Relaxed surfaces of Mg2Nb3Zr2B12 (R-3m)

Miller indices refer to the conventional cell with roughly a = 3.1 Å, c = 69.8 Å. A slab's termination, or an adsorbate's site, needn't be the most stable one. Unless it was free, the lattice is the bulk crystal's, which may come from another functional.

A (0001) slab (12 B, 2 Mg, 3 Nb and 2 Zr atoms), relaxed in RPBE:
19
Lattice="3.1303 0 0 -1.5651 2.7109 0 0 0 35.8556" pbc="T T F"
Mg 0 0 7.472
B 1.565 0.904 9.305
B 0 1.807 9.305
Nb 0 0 11.02
B 1.565 0.904 12.677
B 0 1.807 12.677
Zr 0 0 14.467
B 1.565 0.904 16.252
B 0 1.807 16.252
Nb 0 0 17.928
B 1.565 0.904 19.603
B 0 1.807 19.603
Zr 0 0 21.389
B 1.565 0.904 23.179
B 0 1.807 23.179
Nb 0 0 24.836
B 1.565 0.904 26.551
B 0 1.807 26.551
Mg 0 0 28.383

A (0001) slab with H added as an adsorbate (36 B, 1 H, 6 Mg, 9 Nb and 6 Zr atoms), relaxed in RPBE with the first 48 atoms held:
58
Lattice="0 5.4218 0 -4.6954 2.7109 0 0 0 35.8556" pbc="T T F"
Mg 0 0 6.222
Mg -1.565 2.711 6.222
Mg -3.13 5.422 6.222
B -1.565 0.904 8.055
B -3.13 1.807 8.055
B 0 1.807 8.055
B -3.13 3.615 8.055
B 0 3.615 8.055
B -1.565 4.518 8.055
Nb 0 0 9.77
Nb -1.565 2.711 9.77
Nb -3.13 5.422 9.77
B -1.565 0.904 11.427
B -3.13 1.807 11.427
B 0 1.807 11.427
B -3.13 3.615 11.427
B 0 3.615 11.427
B -1.565 4.518 11.427
Zr 0 0 13.217
Zr -1.565 2.711 13.217
Zr -3.13 5.422 13.217
B -1.565 0.904 15.002
B -3.13 1.807 15.002
B 0 1.807 15.002
B -3.13 3.615 15.002
B 0 3.615 15.002
B -1.565 4.518 15.002
Nb 0 0 16.678
Nb -1.565 2.711 16.678
Nb -3.13 5.422 16.678
B -1.565 0.904 18.353
B -3.13 1.807 18.353
B 0 1.807 18.353
B -3.13 3.615 18.353
B 0 3.615 18.353
B -1.565 4.518 18.353
Zr 0 0 20.139
Zr -1.565 2.711 20.139
Zr -3.13 5.422 20.139
B -1.565 0.904 21.929
B -3.13 1.807 21.929
B 0 1.807 21.929
B -3.13 3.615 21.929
B 0 3.615 21.929
B -1.565 4.518 21.929
Nb 0 0 23.586
Nb -1.565 2.711 23.586
Nb -3.13 5.422 23.586
B -3.13 1.807 25.29
B 0 1.807 25.29
B -3.125 3.618 25.302
B -0.006 3.618 25.302
B -1.565 4.518 25.275
B -1.565 6.319 25.302
Mg -1.565 2.755 27.142
Mg -3.092 5.4 27.142
Mg -0.038 5.4 27.142
H -1.565 4.518 28.142

A (0001) slab with H added as an adsorbate (36 B, 1 H, 6 Mg, 9 Nb and 6 Zr atoms), relaxed in RPBE with the first 48 atoms held:
58
Lattice="0 5.4218 0 -4.6954 2.7109 0 0 0 35.8556" pbc="T T F"
Mg 0 0 6.222
Mg -1.565 2.711 6.222
Mg -3.13 5.422 6.222
B -1.565 0.904 8.055
B -3.13 1.807 8.055
B 0 1.807 8.055
B -3.13 3.615 8.055
B 0 3.615 8.055
B -1.565 4.518 8.055
Nb 0 0 9.77
Nb -1.565 2.711 9.77
Nb -3.13 5.422 9.77
B -1.565 0.904 11.427
B -3.13 1.807 11.427
B 0 1.807 11.427
B -3.13 3.615 11.427
B 0 3.615 11.427
B -1.565 4.518 11.427
Zr 0 0 13.217
Zr -1.565 2.711 13.217
Zr -3.13 5.422 13.217
B -1.565 0.904 15.002
B -3.13 1.807 15.002
B 0 1.807 15.002
B -3.13 3.615 15.002
B 0 3.615 15.002
B -1.565 4.518 15.002
Nb 0 0 16.678
Nb -1.565 2.711 16.678
Nb -3.13 5.422 16.678
B -1.565 0.904 18.353
B -3.13 1.807 18.353
B 0 1.807 18.353
B -3.13 3.615 18.353
B 0 3.615 18.353
B -1.565 4.518 18.353
Zr 0 0 20.139
Zr -1.565 2.711 20.139
Zr -3.13 5.422 20.139
B -1.565 0.904 21.929
B -3.13 1.807 21.929
B 0 1.807 21.929
B -3.13 3.615 21.929
B 0 3.615 21.929
B -1.565 4.518 21.929
Nb 0 0 23.586
Nb -1.565 2.711 23.586
Nb -3.13 5.422 23.586
B -0.003 1.814 25.298
B -3.123 3.615 25.298
B -0.002 3.616 25.289
B -1.563 4.517 25.289
B -1.562 6.318 25.298
B -3.138 7.228 25.298
Mg -1.554 2.73 27.123
Mg -3.13 5.422 27.121
Mg -0.011 5.403 27.123
H -0.783 4.066 28.268

A (0001) slab with CH3 added as an adsorbate (36 B, 1 C, 3 H, 6 Mg, 9 Nb and 6 Zr atoms), relaxed in RPBE with the first 48 atoms held:
61
Lattice="0 5.4218 0 -4.6954 2.7109 0 0 0 35.8556" pbc="T T F"
Mg 0 0 6.222
Mg -1.565 2.711 6.222
Mg -3.13 5.422 6.222
B -1.565 0.904 8.055
B -3.13 1.807 8.055
B 0 1.807 8.055
B -3.13 3.615 8.055
B 0 3.615 8.055
B -1.565 4.518 8.055
Nb 0 0 9.77
Nb -1.565 2.711 9.77
Nb -3.13 5.422 9.77
B -1.565 0.904 11.427
B -3.13 1.807 11.427
B 0 1.807 11.427
B -3.13 3.615 11.427
B 0 3.615 11.427
B -1.565 4.518 11.427
Zr 0 0 13.217
Zr -1.565 2.711 13.217
Zr -3.13 5.422 13.217
B -1.565 0.904 15.002
B -3.13 1.807 15.002
B 0 1.807 15.002
B -3.13 3.615 15.002
B 0 3.615 15.002
B -1.565 4.518 15.002
Nb 0 0 16.678
Nb -1.565 2.711 16.678
Nb -3.13 5.422 16.678
B -1.565 0.904 18.353
B -3.13 1.807 18.353
B 0 1.807 18.353
B -3.13 3.615 18.353
B 0 3.615 18.353
B -1.565 4.518 18.353
Zr 0 0 20.139
Zr -1.565 2.711 20.139
Zr -3.13 5.422 20.139
B -1.565 0.904 21.929
B -3.13 1.807 21.929
B 0 1.807 21.929
B -3.13 3.615 21.929
B 0 3.615 21.929
B -1.565 4.518 21.929
Nb 0 0 23.586
Nb -1.565 2.711 23.586
Nb -3.13 5.422 23.586
B -3.13 1.807 25.291
B 0 1.807 25.291
B -3.125 3.617 25.304
B -0.005 3.617 25.304
B -1.565 4.518 25.29
B -1.565 6.32 25.304
Mg -1.564 2.776 27.103
Mg -3.073 5.389 27.103
Mg -0.057 5.388 27.103
C -1.561 4.516 28.902
H -1.561 3.513 29.375
H -2.429 5.017 29.375
H -0.692 5.017 29.375

A (0001) slab with CH3 added as an adsorbate (36 B, 1 C, 3 H, 6 Mg, 9 Nb and 6 Zr atoms), relaxed in RPBE with the first 48 atoms held:
61
Lattice="0 5.4218 0 -4.6954 2.7109 0 0 0 35.8556" pbc="T T F"
Mg 0 0 6.222
Mg -1.565 2.711 6.222
Mg -3.13 5.422 6.222
B -1.565 0.904 8.055
B -3.13 1.807 8.055
B 0 1.807 8.055
B -3.13 3.615 8.055
B 0 3.615 8.055
B -1.565 4.518 8.055
Nb 0 0 9.77
Nb -1.565 2.711 9.77
Nb -3.13 5.422 9.77
B -1.565 0.904 11.427
B -3.13 1.807 11.427
B 0 1.807 11.427
B -3.13 3.615 11.427
B 0 3.615 11.427
B -1.565 4.518 11.427
Zr 0 0 13.217
Zr -1.565 2.711 13.217
Zr -3.13 5.422 13.217
B -1.565 0.904 15.002
B -3.13 1.807 15.002
B 0 1.807 15.002
B -3.13 3.615 15.002
B 0 3.615 15.002
B -1.565 4.518 15.002
Nb 0 0 16.678
Nb -1.565 2.711 16.678
Nb -3.13 5.422 16.678
B -1.565 0.904 18.353
B -3.13 1.807 18.353
B 0 1.807 18.353
B -3.13 3.615 18.353
B 0 3.615 18.353
B -1.565 4.518 18.353
Zr 0 0 20.139
Zr -1.565 2.711 20.139
Zr -3.13 5.422 20.139
B -1.565 0.904 21.929
B -3.13 1.807 21.929
B 0 1.807 21.929
B -3.13 3.615 21.929
B 0 3.615 21.929
B -1.565 4.518 21.929
Nb 0 0 23.586
Nb -1.565 2.711 23.586
Nb -3.13 5.422 23.586
B -0.006 1.81 25.304
B -3.124 3.611 25.304
B -0.005 3.616 25.297
B -1.562 4.514 25.297
B -1.559 6.321 25.295
B -3.137 7.232 25.295
Mg -3.125 5.43 27.032
Mg -1.537 2.759 27.127
Mg -0.042 5.348 27.122
C -0.805 4.027 28.977
H -0.283 3.162 29.428
H -1.816 4.047 29.428
H -0.299 4.904 29.43

A (0001) slab with CH3 added as an adsorbate (36 B, 1 C, 3 H, 6 Mg, 9 Nb and 6 Zr atoms), relaxed in RPBE with the first 48 atoms held:
61
Lattice="0 5.4218 0 -4.6954 2.7109 0 0 0 35.8556" pbc="T T F"
Mg 0 0 6.222
Mg -1.565 2.711 6.222
Mg -3.13 5.422 6.222
B -1.565 0.904 8.055
B -3.13 1.807 8.055
B 0 1.807 8.055
B -3.13 3.615 8.055
B 0 3.615 8.055
B -1.565 4.518 8.055
Nb 0 0 9.77
Nb -1.565 2.711 9.77
Nb -3.13 5.422 9.77
B -1.565 0.904 11.427
B -3.13 1.807 11.427
B 0 1.807 11.427
B -3.13 3.615 11.427
B 0 3.615 11.427
B -1.565 4.518 11.427
Zr 0 0 13.217
Zr -1.565 2.711 13.217
Zr -3.13 5.422 13.217
B -1.565 0.904 15.002
B -3.13 1.807 15.002
B 0 1.807 15.002
B -3.13 3.615 15.002
B 0 3.615 15.002
B -1.565 4.518 15.002
Nb 0 0 16.678
Nb -1.565 2.711 16.678
Nb -3.13 5.422 16.678
B -1.565 0.904 18.353
B -3.13 1.807 18.353
B 0 1.807 18.353
B -3.13 3.615 18.353
B 0 3.615 18.353
B -1.565 4.518 18.353
Zr 0 0 20.139
Zr -1.565 2.711 20.139
Zr -3.13 5.422 20.139
B -1.565 0.904 21.929
B -3.13 1.807 21.929
B 0 1.807 21.929
B -3.13 3.615 21.929
B 0 3.615 21.929
B -1.565 4.518 21.929
Nb 0 0 23.586
Nb -1.565 2.711 23.586
Nb -3.13 5.422 23.586
B -1.558 0.899 25.299
B -3.138 1.812 25.301
B 0 1.798 25.301
B -3.138 3.61 25.299
B 0 3.623 25.299
B -1.557 4.523 25.301
Mg 0 0 27.088
Mg -1.565 2.711 27.051
Mg -3.13 5.422 27.051
C 0 0 29.28
H -0.891 0.514 29.672
H -3.805 3.225 29.672
H 0 4.393 29.672
